Relaxed structures from a DFT study of these cases:
- MoOCl4 adsorbed on bare amorphous HfO2
- the reaction MoOCl4 → MoOCl3* + Cl* on bare amorphous HfO2

They can include metastable forms and reference structures, such as a clean host or a free molecule. Learned potentials proposed many of the starting structures, and made any amorphous part.

A slab (Cl4H6Hf28MoO60), relaxed in r2SCAN+rVV10 with the first 49 atoms held:
99
Lattice="11.0452 0 0 -0.3012 10.8186 0 0 0 30" pbc="T T F"
H 3.936 6.808 6
O 4.146 7.474 6.655
H 0.503 1.544 7.021
H 2.618 3.776 7.006
O 1.034 0.885 7.479
O 1.971 3.436 7.627
H 6.892 8.544 7.691
O 1.544 9.102 7.87
O 9.528 8.735 8.066
Hf 3.057 7.979 8.209
H 4.377 10.627 8.22
O 2.018 6.307 8.3
O 4.565 9.685 8.312
O 6.901 8.256 8.61
Hf -0.088 9.996 8.558
O 10.165 4.413 8.75
Hf 2.333 1.742 8.914
O 4.261 1.958 8.916
Hf 1.026 4.792 8.981
H 6.879 6.044 8.958
O 9.872 0.572 9.287
O 6.962 5.309 9.578
O 7.57 2.533 9.751
Hf 8.725 8.243 9.782
O 1.72 0.124 9.932
Hf 5.617 9.168 10.042
O 1.548 3.061 10.13
Hf 8.717 4.309 10.109
O 3.958 7.954 10.117
Hf 5.618 2.347 10.356
O 9.403 6.454 10.39
O 10.53 9.066 10.431
O 5.564 0.263 10.567
Hf 8.797 1.012 10.78
O 7.66 9.826 10.836
O 0.983 5.385 10.872
O 5.046 4.194 10.951
O 6.887 7.56 10.973
O 9.74 2.813 11.216
Hf 6.206 5.764 11.69
O 1.466 8.172 11.661
Hf 0.732 10.249 11.7
Hf -0.152 6.857 11.828
Hf 0.517 3.438 11.92
O 7.726 4.499 11.956
O 4.279 2.08 12.061
O 6.846 1.814 12.203
Hf 3.387 7.977 12.179
O 5.192 9.052 12.168
O 9.914 0.191 12.309
O 4.172 6.161 12.28
O 0.968 1.477 12.374
O 2.82 10.228 12.539
O 10.343 5.067 12.65
Hf 5.13 0.323 12.668
Hf 3.915 4.017 12.685
Hf 7.366 8.714 12.74
O 9.417 8.079 12.827
O 1.964 4.092 13.173
O 6.766 6.883 13.416
O 5.747 4.424 13.613
O 6.66 10.431 13.572
Hf 7.392 3.129 13.667
O 0.456 9.873 13.711
Hf 10.732 1.052 14.036
O 0.491 6.888 14.007
O 3.014 8.159 14.219
O 3.841 2.9 14.33
O -0.075 3.088 14.291
O 8.679 1.658 14.427
O 4.451 0.256 14.62
Hf 10.444 5.097 14.637
O 8.414 4.671 14.681
Hf 2.316 10.132 14.657
Hf 10.185 8.526 14.765
O 3.499 5.418 14.934
O 7.961 8.634 14.911
O 1.595 1.18 15.064
Hf 2.076 3.174 15.149
Hf 7.57 6.469 15.197
Hf 7.659 10.737 15.254
O 6.202 2.592 15.423
Hf 2.138 6.736 15.405
O 9.701 10.431 15.414
O 9.569 6.744 15.647
Hf 4.97 4.258 15.661
O 1.061 4.953 15.813
O 1.056 8.766 15.926
O 6.22 5.696 16.312
Hf 4.925 1.192 16.419
O 6.578 0.121 16.551
O 3.65 3.053 16.665
O 2.88 10.373 16.733
Cl 3.121 7.227 17.558
Mo 1.463 9.657 17.732
O 0.745 0.147 17.787
Cl -0.115 8.066 18.427
Cl 4.942 1.316 18.806
Cl 2.465 9.747 19.728

A slab (Cl4H6Hf28MoO60), relaxed in r2SCAN+rVV10 with the first 49 atoms held:
99
Lattice="11.0452 0 0 -0.3012 10.8186 0 0 0 30" pbc="T T F"
H 3.936 6.808 6
O 4.146 7.474 6.655
H 0.503 1.544 7.021
H 2.618 3.776 7.006
O 1.034 0.885 7.479
O 1.971 3.436 7.627
H 6.892 8.544 7.691
O 1.544 9.102 7.87
O 9.528 8.735 8.066
Hf 3.057 7.979 8.209
H 4.377 10.627 8.22
O 2.018 6.307 8.3
O 4.565 9.685 8.312
O 6.901 8.256 8.61
Hf -0.088 9.996 8.558
O 10.165 4.413 8.75
Hf 2.333 1.742 8.914
O 4.261 1.958 8.916
Hf 1.026 4.792 8.981
H 6.879 6.044 8.958
O 9.872 0.572 9.287
O 6.962 5.309 9.578
O 7.57 2.533 9.751
Hf 8.725 8.243 9.782
O 1.72 0.124 9.932
Hf 5.617 9.168 10.042
O 1.548 3.061 10.13
Hf 8.717 4.309 10.109
O 3.958 7.954 10.117
Hf 5.618 2.347 10.356
O 9.403 6.454 10.39
O 10.53 9.066 10.431
O 5.564 0.263 10.567
Hf 8.797 1.012 10.78
O 7.66 9.826 10.836
O 0.983 5.385 10.872
O 5.046 4.194 10.951
O 6.887 7.56 10.973
O 9.74 2.813 11.216
Hf 6.206 5.764 11.69
O 1.466 8.172 11.661
Hf 0.732 10.249 11.7
Hf -0.152 6.857 11.828
Hf 0.517 3.438 11.92
O 7.726 4.499 11.956
O 4.279 2.08 12.061
O 6.846 1.814 12.203
Hf 3.387 7.977 12.179
O 5.192 9.052 12.168
O 9.902 0.193 12.32
O 4.173 6.158 12.26
O 0.961 1.474 12.379
O 10.331 5.037 12.628
O 2.806 10.219 12.571
Hf 5.113 0.304 12.663
Hf 3.944 4.002 12.712
Hf 7.387 8.723 12.739
O 9.424 8.082 12.834
O 1.992 4.022 13.175
O 6.786 6.894 13.411
Hf 7.421 3.165 13.641
O 5.761 4.461 13.602
O 6.651 10.435 13.578
O 0.457 9.918 13.707
O 0.497 6.833 13.931
Hf 10.74 1.065 14.041
O 3.082 8.156 14.227
O -0.058 3.096 14.306
O 8.683 1.671 14.416
O 3.9 2.843 14.391
O 4.437 0.215 14.643
Hf 10.455 5.105 14.619
O 8.429 4.707 14.674
Hf 2.256 10.06 14.71
O 3.459 5.391 14.829
Hf 10.265 8.54 14.789
O 7.959 8.651 14.935
O 1.607 1.196 15.116
Hf 2.088 3.208 15.145
Hf 7.616 6.529 15.187
Hf 7.672 10.751 15.246
O 6.257 2.751 15.415
Hf 2.101 6.79 15.418
O 9.716 10.451 15.43
Hf 4.967 4.426 15.652
O 9.618 6.763 15.665
O 1.065 4.963 15.814
O 1.052 8.623 15.779
Hf 4.954 1.393 16.203
O 6.244 5.814 16.316
O 6.595 0.313 16.519
O 3.731 3.172 16.703
O 2.905 10.574 16.82
Cl 3.161 7.026 17.558
O 0.771 9.842 18.265
Mo 2.181 10.707 18.439
Cl 4.786 1.248 18.752
Cl 1.53 1.889 18.81
Cl 3.004 9.579 20.189

A slab (Cl4H6Hf28MoO60), relaxed in r2SCAN+rVV10 with the first 49 atoms held:
99
Lattice="11.0452 0 0 -0.3012 10.8186 0 0 0 30" pbc="T T F"
H 3.936 6.808 6
O 4.146 7.474 6.655
H 0.503 1.544 7.021
H 2.618 3.776 7.006
O 1.034 0.885 7.479
O 1.971 3.436 7.627
H 6.892 8.544 7.691
O 1.544 9.102 7.87
O 9.528 8.735 8.066
Hf 3.057 7.979 8.209
H 4.377 10.627 8.22
O 2.018 6.307 8.3
O 4.565 9.685 8.312
O 6.901 8.256 8.61
Hf -0.088 9.996 8.558
O 10.165 4.413 8.75
Hf 2.333 1.742 8.914
O 4.261 1.958 8.916
Hf 1.026 4.792 8.981
H 6.879 6.044 8.958
O 9.872 0.572 9.287
O 6.962 5.309 9.578
O 7.57 2.533 9.751
Hf 8.725 8.243 9.782
O 1.72 0.124 9.932
Hf 5.617 9.168 10.042
O 1.548 3.061 10.13
Hf 8.717 4.309 10.109
O 3.958 7.954 10.117
Hf 5.618 2.347 10.356
O 9.403 6.454 10.39
O 10.53 9.066 10.431
O 5.564 0.263 10.567
Hf 8.797 1.012 10.78
O 7.66 9.826 10.836
O 0.983 5.385 10.872
O 5.046 4.194 10.951
O 6.887 7.56 10.973
O 9.74 2.813 11.216
Hf 6.206 5.764 11.69
O 1.466 8.172 11.661
Hf 0.732 10.249 11.7
Hf -0.152 6.857 11.828
Hf 0.517 3.438 11.92
O 7.726 4.499 11.956
O 4.279 2.08 12.061
O 6.846 1.814 12.203
Hf 3.387 7.977 12.179
O 5.192 9.052 12.168
O 9.939 0.147 12.277
O 0.966 1.479 12.339
O 4.124 6.125 12.34
O 10.307 5.041 12.6
O 2.822 10.229 12.579
Hf 5.154 0.308 12.695
Hf 7.387 8.718 12.742
Hf 3.966 3.952 12.757
O 9.424 8.063 12.852
O 2.007 4.109 13.191
O 6.762 6.904 13.413
Hf 7.433 3.114 13.641
O 5.736 4.459 13.639
O 6.671 10.429 13.584
O 0.479 9.858 13.711
O 0.519 6.831 13.885
Hf 10.728 1.02 13.984
O -0.082 3.091 14.228
O 3.073 8.158 14.221
O 8.759 1.654 14.364
O 4.462 0.289 14.629
Hf 10.394 5.109 14.576
O 3.752 3.088 14.71
O 8.406 4.7 14.684
Hf 2.316 10.135 14.713
Hf 10.265 8.557 14.791
O 7.978 8.673 14.932
O 1.561 1.146 14.963
O 6.292 2.455 15.133
Hf 1.847 3.157 15.177
Hf 7.637 6.552 15.182
Hf 2.021 6.814 15.324
Hf 7.689 10.784 15.253
O 9.72 10.446 15.407
O 9.64 6.771 15.634
O 3.576 5.659 15.702
Hf 5.121 4.387 15.799
O 0.984 4.997 15.753
O 1.088 8.549 15.871
Hf 5.095 1.281 16.428
O 6.391 5.827 16.396
O 6.737 0.223 16.679
O 2.913 10.773 16.732
O 4.906 3.091 17.201
Cl 1.869 2.614 17.622
O 0.442 10.611 17.83
Mo 2.019 10.734 18.349
Cl 4.696 0.717 18.957
Cl 2.45 8.616 18.977
Cl 1.866 0.819 20.388

A slab (Cl4H6Hf28MoO60), relaxed in r2SCAN+rVV10 with the first 49 atoms held:
99
Lattice="11.0452 0 0 -0.3012 10.8186 0 0 0 30" pbc="T T F"
H 3.936 6.808 6
O 4.146 7.474 6.655
H 0.503 1.544 7.021
H 2.618 3.776 7.006
O 1.034 0.885 7.479
O 1.971 3.436 7.627
H 6.892 8.544 7.691
O 1.544 9.102 7.87
O 9.528 8.735 8.066
Hf 3.057 7.979 8.209
H 4.377 10.627 8.22
O 2.018 6.307 8.3
O 4.565 9.685 8.312
O 6.901 8.256 8.61
Hf -0.088 9.996 8.558
O 10.165 4.413 8.75
Hf 2.333 1.742 8.914
O 4.261 1.958 8.916
Hf 1.026 4.792 8.981
H 6.879 6.044 8.958
O 9.872 0.572 9.287
O 6.962 5.309 9.578
O 7.57 2.533 9.751
Hf 8.725 8.243 9.782
O 1.72 0.124 9.932
Hf 5.617 9.168 10.042
O 1.548 3.061 10.13
Hf 8.717 4.309 10.109
O 3.958 7.954 10.117
Hf 5.618 2.347 10.356
O 9.403 6.454 10.39
O 10.53 9.066 10.431
O 5.564 0.263 10.567
Hf 8.797 1.012 10.78
O 7.66 9.826 10.836
O 0.983 5.385 10.872
O 5.046 4.194 10.951
O 6.887 7.56 10.973
O 9.74 2.813 11.216
Hf 6.206 5.764 11.69
O 1.466 8.172 11.661
Hf 0.732 10.249 11.7
Hf -0.152 6.857 11.828
Hf 0.517 3.438 11.92
O 7.726 4.499 11.956
O 4.279 2.08 12.061
O 6.846 1.814 12.203
Hf 3.387 7.977 12.179
O 5.192 9.052 12.168
O 9.945 0.189 12.28
O 4.165 6.134 12.319
O 1.002 1.488 12.363
O 2.82 10.212 12.545
O 10.328 5.077 12.626
Hf 5.159 0.308 12.671
Hf 3.991 3.969 12.729
Hf 7.39 8.712 12.75
O 9.433 8.08 12.855
O 2.022 4.139 13.148
O 6.765 6.891 13.419
O 5.749 4.428 13.643
O 6.685 10.439 13.57
Hf 7.428 3.11 13.653
O 0.444 9.904 13.705
Hf 10.747 1.047 14.011
O 0.499 6.867 14.03
O -0.07 3.122 14.146
O 3 8.109 14.214
O 8.757 1.669 14.392
O 3.792 2.939 14.533
O 4.478 0.237 14.599
Hf 10.382 5.154 14.615
O 8.389 4.699 14.691
Hf 2.283 10.1 14.663
Hf 10.248 8.549 14.814
O 7.952 8.664 14.932
Hf 1.912 3.267 15.003
O 1.551 1.24 15.073
O 6.279 2.456 15.217
Hf 7.558 6.507 15.211
Hf 7.694 10.774 15.252
O 3.417 5.308 15.44
O 9.709 10.453 15.423
Hf 2.067 6.787 15.553
O 9.557 6.779 15.669
Hf 5.067 4.17 15.776
O 0.926 4.889 15.808
O 1.101 8.759 15.861
Hf 5.005 1.075 16.399
O 6.263 5.689 16.351
O 6.743 0.193 16.688
O 2.928 10.541 16.651
O 3.449 7.959 16.882
O 4.479 2.841 17.118
Mo 2.639 9.141 17.873
Cl 1.186 6.881 17.963
Cl 0.659 10.042 18.595
Cl 4.319 10.718 18.81
Cl 3.196 8.268 19.921

A slab (Cl4H6Hf28MoO60), relaxed in r2SCAN+rVV10 with the first 49 atoms held:
99
Lattice="11.0452 0 0 -0.3012 10.8186 0 0 0 30" pbc="T T F"
H 3.936 6.808 6
O 4.146 7.474 6.655
H 0.503 1.544 7.021
H 2.618 3.776 7.006
O 1.034 0.885 7.479
O 1.971 3.436 7.627
H 6.892 8.544 7.691
O 1.544 9.102 7.87
O 9.528 8.735 8.066
Hf 3.057 7.979 8.209
H 4.377 10.627 8.22
O 2.018 6.307 8.3
O 4.565 9.685 8.312
O 6.901 8.256 8.61
Hf -0.088 9.996 8.558
O 10.165 4.413 8.75
Hf 2.333 1.742 8.914
O 4.261 1.958 8.916
Hf 1.026 4.792 8.981
H 6.879 6.044 8.958
O 9.872 0.572 9.287
O 6.962 5.309 9.578
O 7.57 2.533 9.751
Hf 8.725 8.243 9.782
O 1.72 0.124 9.932
Hf 5.617 9.168 10.042
O 1.548 3.061 10.13
Hf 8.717 4.309 10.109
O 3.958 7.954 10.117
Hf 5.618 2.347 10.356
O 9.403 6.454 10.39
O 10.53 9.066 10.431
O 5.564 0.263 10.567
Hf 8.797 1.012 10.78
O 7.66 9.826 10.836
O 0.983 5.385 10.872
O 5.046 4.194 10.951
O 6.887 7.56 10.973
O 9.74 2.813 11.216
Hf 6.206 5.764 11.69
O 1.466 8.172 11.661
Hf 0.732 10.249 11.7
Hf -0.152 6.857 11.828
Hf 0.517 3.438 11.92
O 7.726 4.499 11.956
O 4.279 2.08 12.061
O 6.846 1.814 12.203
Hf 3.387 7.977 12.179
O 5.192 9.052 12.168
O 9.884 0.152 12.304
O 0.922 1.459 12.343
O 4.145 6.107 12.269
O 2.823 10.18 12.493
Hf 5.115 0.271 12.619
O 10.321 5.029 12.594
Hf 3.967 4.033 12.694
Hf 7.388 8.719 12.74
O 9.407 8.052 12.843
O 2.067 3.828 13.184
O 6.739 6.875 13.409
O 5.712 4.36 13.637
O 6.679 10.436 13.56
Hf 7.464 3.077 13.663
O 0.465 9.887 13.73
O 0.493 6.812 13.897
Hf 10.717 1.014 14.014
O 10.922 3.101 14.245
O 3.105 8.095 14.243
O 8.713 1.625 14.425
O 4.493 0.145 14.509
Hf 10.364 5.126 14.577
O 8.358 4.722 14.666
Hf 10.29 8.537 14.793
O 3.457 5.136 14.885
O 7.909 8.642 14.928
Hf 2.283 10.082 14.889
O 1.495 1.175 15.058
Hf 1.88 3.193 15.18
Hf 7.579 6.556 15.19
O 3.806 2.641 15.289
O 6.339 2.622 15.3
Hf 7.642 10.724 15.268
Hf 2.099 6.737 15.375
O 9.679 10.406 15.435
O 9.578 6.766 15.644
Hf 5.121 4.268 15.656
O 0.945 4.992 15.742
O 1.053 8.509 15.82
Hf 4.827 1.013 16.25
O 6.212 5.792 16.304
O 6.572 0.127 16.609
O 3.03 10.67 16.666
O 2.113 3.261 17.327
Cl 3.012 6.573 17.618
Cl 4.965 3.035 18.053
Mo 2.41 3.545 19.033
Cl 0.441 4.438 19.618
O 2.383 2.046 19.743
Cl 3.716 4.811 20.4

A slab (Cl4H6Hf28MoO60), relaxed in r2SCAN+rVV10 with the first 49 atoms held:
99
Lattice="11.0452 0 0 -0.3012 10.8186 0 0 0 30" pbc="T T F"
H 3.936 6.808 6
O 4.146 7.474 6.655
H 0.503 1.544 7.021
H 2.618 3.776 7.006
O 1.034 0.885 7.479
O 1.971 3.436 7.627
H 6.892 8.544 7.691
O 1.544 9.102 7.87
O 9.528 8.735 8.066
Hf 3.057 7.979 8.209
H 4.377 10.627 8.22
O 2.018 6.307 8.3
O 4.565 9.685 8.312
O 6.901 8.256 8.61
Hf -0.088 9.996 8.558
O 10.165 4.413 8.75
Hf 2.333 1.742 8.914
O 4.261 1.958 8.916
Hf 1.026 4.792 8.981
H 6.879 6.044 8.958
O 9.872 0.572 9.287
O 6.962 5.309 9.578
O 7.57 2.533 9.751
Hf 8.725 8.243 9.782
O 1.72 0.124 9.932
Hf 5.617 9.168 10.042
O 1.548 3.061 10.13
Hf 8.717 4.309 10.109
O 3.958 7.954 10.117
Hf 5.618 2.347 10.356
O 9.403 6.454 10.39
O 10.53 9.066 10.431
O 5.564 0.263 10.567
Hf 8.797 1.012 10.78
O 7.66 9.826 10.836
O 0.983 5.385 10.872
O 5.046 4.194 10.951
O 6.887 7.56 10.973
O 9.74 2.813 11.216
Hf 6.206 5.764 11.69
O 1.466 8.172 11.661
Hf 0.732 10.249 11.7
Hf -0.152 6.857 11.828
Hf 0.517 3.438 11.92
O 7.726 4.499 11.956
O 4.279 2.08 12.061
O 6.846 1.814 12.203
Hf 3.387 7.977 12.179
O 5.192 9.052 12.168
O 9.969 0.189 12.275
O 4.16 6.143 12.306
O 1.019 1.495 12.378
O 10.307 5.043 12.606
O 2.835 10.203 12.598
Hf 5.134 0.302 12.696
Hf 3.979 3.974 12.723
O 9.423 8.083 12.797
Hf 7.379 8.72 12.752
O 2.009 4.134 13.15
O 6.77 6.895 13.433
Hf 7.458 3.144 13.607
O 5.75 4.448 13.604
O 6.659 10.445 13.597
O 0.471 9.92 13.703
O 0.467 6.827 13.94
Hf 10.778 1.052 14.017
O -0.047 3.119 14.193
O 3.02 8.102 14.241
O 8.767 1.671 14.348
O 3.8 2.919 14.506
Hf 10.367 5.138 14.596
O 4.455 0.26 14.674
O 8.379 4.731 14.674
Hf 2.27 10.066 14.73
Hf 10.247 8.542 14.765
O 8.009 8.676 14.892
Hf 1.941 3.286 15.02
O 1.595 1.224 15.129
O 6.287 2.574 15.19
Hf 7.56 6.555 15.242
Hf 7.754 10.778 15.245
O 3.404 5.315 15.257
O 9.752 10.467 15.416
Hf 2.017 6.798 15.458
Hf 5.049 4.27 15.725
O 9.569 6.774 15.656
O 0.931 4.945 15.822
O 0.979 8.613 15.786
Hf 5.193 1.262 16.309
O 6.319 5.636 16.374
Cl 5.417 8.609 16.612
O 6.99 0.555 16.709
O 2.986 10.077 16.749
O 4.448 2.924 17.062
Cl 2.652 7.078 17.821
Mo 3.86 9.607 18.236
O 4.999 0.279 18.376
Cl 5.039 8.334 19.741
Cl 2.136 9.895 19.667
